Relaxed surfaces of MnAl3N4 (P-4m2)

Miller indices refer to the conventional cell with roughly a = 3.1 Å, c = 8.9 Å. A slab's termination, or an adsorbate's site, needn't be the most stable one. Unless it was free, the lattice is the bulk crystal's, which may come from another functional.

A (101) slab (48 Al, 16 Mn and 64 N atoms), relaxed in r2SCAN with the first 48 atoms held:
128
Lattice="9.5 0 0 0 12.3272 0 0 0 25.5867" pbc="T T F"
Mn 7.483 0.001 10.778
Mn 7.483 3.081 10.778
Mn 7.483 6.164 10.778
Mn 7.483 9.244 10.778
N 8.656 1.541 11.182
N 8.637 4.623 11.175
N 8.656 7.704 11.182
N 8.637 10.786 11.175
Al 4.799 1.541 11.489
Al 4.805 4.623 11.491
Al 4.799 7.704 11.489
Al 4.805 10.786 11.491
N 5.826 -0.001 11.843
N 5.826 3.083 11.843
N 5.826 6.162 11.843
N 5.826 9.247 11.843
Al 2.232 3.085 12.241
Al 2.232 6.16 12.241
Al 2.232 9.249 12.241
Al 2.232 12.324 12.241
N 3.265 1.541 12.597
N 3.269 4.623 12.598
N 3.265 7.704 12.597
N 3.269 10.786 12.598
Al 9.171 1.541 12.995
Al 9.153 4.623 12.989
Al 9.171 7.704 12.995
Al 9.153 10.786 12.989
N 0.699 3.086 13.348
N 0.699 6.159 13.348
N 0.699 9.25 13.348
N 0.699 12.323 13.348
Mn 6.476 0.001 13.702
Mn 6.476 3.081 13.702
Mn 6.476 6.164 13.702
Mn 6.476 9.244 13.702
N 7.649 1.541 14.106
N 7.63 4.623 14.1
N 7.649 7.704 14.106
N 7.63 10.786 14.1
Al 3.792 1.541 14.414
Al 3.798 4.623 14.416
Al 3.792 7.704 14.414
Al 3.798 10.786 14.416
N 4.819 -0.001 14.767
N 4.819 3.083 14.767
N 4.819 6.162 14.767
N 4.819 9.247 14.767
Al 1.865 1.541 7.412
Al 1.938 4.623 7.39
Al 1.865 7.704 7.412
Al 1.938 10.786 7.39
N 2.793 0.015 7.488
N 2.793 3.067 7.488
N 2.793 6.179 7.488
N 2.793 9.23 7.488
Mn 8.557 3.178 7.83
Mn 8.557 6.068 7.83
Mn 8.557 9.341 7.83
Mn 8.557 12.231 7.83
N 0.19 1.541 8.167
N 0.295 4.623 8.182
N 0.191 7.704 8.167
N 0.295 10.786 8.182
N 6.74 0.009 8.628
N 6.74 3.073 8.628
N 6.74 6.172 8.628
N 6.74 9.237 8.628
Al 5.835 1.541 8.742
Al 5.835 7.704 8.742
Al 5.859 4.623 8.773
Al 5.859 10.786 8.773
Al 3.259 0.002 9.297
Al 3.259 3.079 9.297
Al 3.259 6.166 9.297
Al 3.259 9.243 9.297
N 4.268 1.541 9.674
N 4.267 4.623 9.67
N 4.268 7.704 9.674
N 4.267 10.786 9.67
Al 0.653 1.541 10.04
Al 0.653 7.704 10.04
Al 0.676 4.623 10.068
Al 0.676 10.786 10.068
N 1.718 0.004 10.413
N 1.718 3.078 10.413
N 1.718 6.167 10.413
N 1.718 9.242 10.413
Al 1.216 3.084 15.167
Al 1.216 6.161 15.167
Al 1.216 9.248 15.167
Al 1.216 12.325 15.167
N 2.252 1.541 15.506
N 2.256 4.623 15.509
N 2.252 7.704 15.506
N 2.256 10.786 15.509
Al 8.074 1.541 15.945
Al 8.062 4.623 15.936
Al 8.074 7.704 15.945
Al 8.062 10.786 15.936
N 9.101 3.084 16.316
N 9.101 6.161 16.316
N 9.101 9.248 16.316
N 9.101 12.325 16.316
Mn 5.402 0.009 16.559
Mn 5.402 3.073 16.559
Mn 5.402 6.172 16.559
Mn 5.402 9.237 16.559
N 6.337 4.623 16.739
N 6.337 10.786 16.739
N 6.35 1.541 16.792
N 6.35 7.704 16.792
Al 2.895 1.541 17.376
Al 2.903 4.623 17.377
Al 2.895 7.704 17.376
Al 2.903 10.786 17.377
N 3.942 0.004 17.5
N 3.942 3.078 17.5
N 3.942 6.167 17.5
N 3.942 9.242 17.5
Al 0.545 3.083 17.937
Al 0.545 6.162 17.937
Al 0.545 9.247 17.937
Al 0.545 12.326 17.937
N 1.313 1.541 18.341
N 1.32 4.623 18.342
N 1.313 7.704 18.341
N 1.32 10.786 18.342

A (100) slab (12 Al, 4 Mn and 16 N atoms, net moment 0.1 μB), relaxed in r2SCAN with the first 16 atoms held:
32
Lattice="3.0927 0 0 0 8.9825 0 0 0 25.0672" pbc="T T F"
N 0 1.217 10.222
Al 1.546 2.295 10.222
N 0 5.587 10.222
Al 1.546 6.679 10.222
N 1.546 3.401 11.758
Al 0 4.49 11.759
N 1.546 7.758 11.761
Mn 0 8.979 11.764
N 0 1.237 13.304
Al 1.546 2.315 13.304
N 0 5.583 13.304
Al 1.546 6.673 13.304
N 1.546 3.401 14.849
Al 0 4.49 14.848
N 1.546 7.758 14.846
Mn 0 8.979 14.844
N 0 1.253 7.102
N 0 5.602 7.142
Al 1.546 2.102 7.338
Al 1.546 6.463 7.302
Al 0 4.48 8.634
N 1.546 7.75 8.643
Mn 0 8.955 8.59
N 1.546 3.404 8.671
N 0 1.243 16.404
Al 1.546 2.302 16.433
N 0 5.622 16.424
Al 1.546 6.708 16.413
Al 0 4.298 17.733
Mn 0 8.889 17.749
N 1.546 3.447 17.911
N 1.546 7.924 17.863

A (102) slab (36 Al, 12 Mn and 48 N atoms), relaxed in r2SCAN with the first 32 atoms held:
96
Lattice="3.0927 0 0 0 21.7876 0 0 0 27.7051" pbc="T T F"
N 1.546 1.166 12.222
N 1.546 12.059 12.222
N 0 4.067 12.343
N 1.546 6.726 12.293
N 0 9.398 12.263
N 0 14.961 12.343
N 1.546 17.62 12.293
N 0 20.292 12.263
Mn 0 2.173 12.911
Al 0 7.624 12.91
Al 1.546 10.298 12.881
Mn 0 13.067 12.911
Al 0 18.517 12.91
Al 1.546 21.192 12.881
Al 1.546 4.956 12.953
Al 1.546 15.85 12.953
N 1.546 4.977 14.841
N 0 7.651 14.802
N 1.546 10.317 14.761
N 1.546 15.871 14.841
N 0 18.544 14.802
N 1.546 21.211 14.761
N 0 2.307 14.873
N 0 13.201 14.873
Al 1.546 8.55 15.419
Al 1.546 19.443 15.419
Mn 0 0.428 15.453
Al 1.546 3.196 15.483
Al 0 5.876 15.457
Mn 0 11.322 15.453
Al 1.546 14.09 15.483
Al 0 16.77 15.457
N 0 2.108 7.361
N 0 7.406 7.423
N 1.546 10.203 7.391
N 0 13.002 7.361
N 0 18.299 7.423
N 1.546 21.097 7.39
N 1.546 4.935 7.485
N 1.546 15.829 7.485
Al 0 0.282 7.747
Al 0 11.175 7.747
Al 1.546 2.967 7.752
Al 1.546 8.419 7.839
Al 1.546 13.86 7.752
Al 1.546 19.313 7.839
Mn 0 5.754 7.911
Mn 0 16.647 7.911
N 0 0.272 9.739
N 1.546 2.969 9.729
N 0 11.166 9.739
N 1.546 13.863 9.729
N 0 5.798 9.793
N 1.546 8.47 9.77
N 0 16.692 9.793
N 1.546 19.364 9.77
Al 1.546 1.149 10.309
Al 1.546 12.042 10.309
Mn 0 3.912 10.395
Al 1.546 6.722 10.404
Al 0 9.393 10.351
Mn 0 14.806 10.395
Al 1.546 17.616 10.404
Al 0 20.287 10.351
N 1.546 8.512 17.33
N 1.546 19.405 17.33
N 1.546 3.206 17.407
N 0 5.863 17.359
N 1.546 14.1 17.407
N 0 16.757 17.359
N 0 0.544 17.565
N 0 11.438 17.565
Al 1.546 1.418 18.006
Al 0 4.097 17.957
Al 1.546 6.764 17.964
Al 1.546 12.312 18.006
Al 0 14.99 17.957
Al 1.546 17.657 17.964
Mn 0 9.484 18.061
Mn 0 20.378 18.061
N 0 4.101 19.901
N 1.546 6.709 19.867
N 0 14.995 19.901
N 1.546 17.603 19.867
N 1.546 1.473 20.066
N 1.546 12.367 20.066
N 0 9.68 20.399
Al 1.546 10.563 20.394
N 0 20.574 20.399
Al 1.546 21.457 20.394
Al 0 2.378 20.544
Al 1.546 4.992 20.47
Mn 0 7.709 20.506
Al 0 13.272 20.544
Al 1.546 15.886 20.47
Mn 0 18.602 20.506

A (001) slab (24 Al, 8 Mn and 32 N atoms), relaxed in r2SCAN with the first 36 atoms held:
64
Lattice="3.0927 0 0 0 12.3272 0 0 0 32.2449" pbc="T T F"
Al 0 0.004 11.634
Al 0 3.078 11.634
Al 0 6.167 11.634
Al 0 9.242 11.634
N 0 1.541 12.731
N 0 4.623 12.727
N 0 7.704 12.731
N 0 10.786 12.727
Al 1.546 1.541 13.823
Al 1.546 4.623 13.817
Al 1.546 7.704 13.823
Al 1.546 10.786 13.817
N 1.546 0.001 14.902
N 1.546 3.081 14.902
N 1.546 6.165 14.902
N 1.546 9.244 14.902
Mn 0 -0.001 16.122
Mn 0 3.083 16.122
Mn 0 6.163 16.122
Mn 0 9.246 16.122
N 0 1.541 17.343
N 0 7.704 17.343
N 0 4.623 17.363
N 0 10.786 17.363
Al 1.546 1.541 18.422
Al 1.546 4.623 18.441
Al 1.546 7.704 18.422
Al 1.546 10.786 18.441
N 1.546 0.004 19.527
N 1.546 3.078 19.527
N 1.546 6.168 19.527
N 1.546 9.241 19.527
Al 0 0.004 20.617
Al 0 3.078 20.617
Al 0 6.167 20.617
Al 0 9.242 20.617
Mn 0 3.083 7.451
Mn 0 9.247 7.451
N 0 1.639 8.408
N 0 4.526 8.411
N 0 7.802 8.408
N 0 10.689 8.411
Al 1.546 1.547 9.44
Al 1.546 4.617 9.443
Al 1.546 7.711 9.44
Al 1.546 10.78 9.443
N 1.546 0.001 10.537
N 1.546 6.165 10.537
N 1.546 3.081 10.582
N 1.546 9.244 10.582
N 0 1.541 21.6
N 0 7.704 21.6
N 0 4.623 21.833
N 0 10.786 21.833
Al 1.546 1.541 22.59
Al 1.546 7.705 22.59
Al 1.546 4.623 23.059
Al 1.546 10.786 23.059
N 1.546 0.237 23.949
N 1.546 2.844 23.95
N 1.546 6.401 23.949
N 1.546 9.008 23.95
Mn 0 1.541 24.509
Mn 0 7.704 24.509
